Relaxed point defects in ScTaIn2O6 (P312)

Each is one defect in a periodic cell, named by the atoms that it adds and removes. Nearby atoms may have rearranged, and its site needn't be the most stable one. Unless it was free, the lattice is the bulk crystal's, which may come from another functional.

One In vacancy (In15O48Sc8Ta8), relaxed in r2SCAN:
79
Lattice="5.3444 9.2568 0 5.3444 -9.2568 0 0 0 -13.6169" pbc="T T T"
Sc 5.339 -6.187 -13.592
Sc 2.661 -1.53 -13.592
Sc 8.033 -1.54 -13.592
Ta 2.655 1.484 -13.548
Ta 8.077 1.557 -13.548
Ta 5.302 6.216 -13.548
O 4.558 -4.527 -12.567
O 6.986 -3.046 -12.567
O 4.49 -1.684 -12.567
O 7.18 0.085 -12.567
O 4.39 1.64 -12.582
O 1.828 2.996 -12.567
O 7.073 2.982 -12.582
O 4.57 4.635 -12.582
O 7.025 6.176 -12.567
O 2.119 0.06 -12.499
O 9.578 1.805 -12.499
O 4.337 7.392 -12.499
In 5.304 0.016 -11.665
In 8.023 4.585 -11.665
In 2.706 4.655 -11.665
In 2.677 -4.622 -8.923
In 8.008 -4.627 -8.923
In 5.348 -0.008 -8.923
In 0 0 -7.986
O 8.661 0.065 -8.045
O 1.07 1.724 -8.045
O 6.302 7.468 -8.045
O 6.144 -4.537 -7.904
O 3.688 -3.052 -7.904
O 6.202 -1.668 -7.904
O 3.488 0.078 -7.892
O 6.32 1.605 -7.897
O 3.575 2.98 -7.897
O 8.877 2.982 -7.892
O 6.138 4.671 -7.897
O 3.668 6.197 -7.892
Sc 5.353 -6.14 -6.859
Sc 2.695 -1.565 -6.859
Sc 7.986 -1.551 -6.859
Ta 5.344 -3.086 -6.813
Ta 2.718 1.57 -6.849
Ta 7.97 1.569 -6.849
Sc 5.344 3.086 -6.781
Ta 5.345 6.118 -6.849
O 1.715 0.073 -5.944
O 9.768 1.449 -5.944
O 4.55 7.735 -5.944
O 4.573 -4.57 -5.734
O 7.016 -3.012 -5.734
O 4.445 -1.675 -5.734
O 7.249 0.074 -5.749
O 4.316 1.591 -5.717
O 1.784 2.942 -5.749
O 7.153 2.942 -5.717
O 4.565 4.723 -5.717
O 7 6.241 -5.749
In 2.68 -4.589 -4.745
In 7.979 -4.642 -4.745
In 0 0 -4.656
In 5.375 -0.026 -4.745
In 5.352 0.038 -1.983
In 2.702 4.603 -1.983
In 7.98 4.616 -1.983
In 0 0 -1.909
O 6.383 1.63 -1.175
O 3.564 2.914 -1.175
O 6.086 4.713 -1.175
O 6.123 -4.56 -1.136
O 3.678 -3.023 -1.136
O 6.232 -1.674 -1.136
O 3.451 0.061 -1.14
O 8.808 0.071 -1.055
O 1.002 1.594 -1.055
O 8.911 2.958 -1.14
O 3.672 6.238 -1.14
O 6.224 7.592 -1.055
Sc 5.344 3.086 -0.152
Ta 5.344 -3.086 -0.077
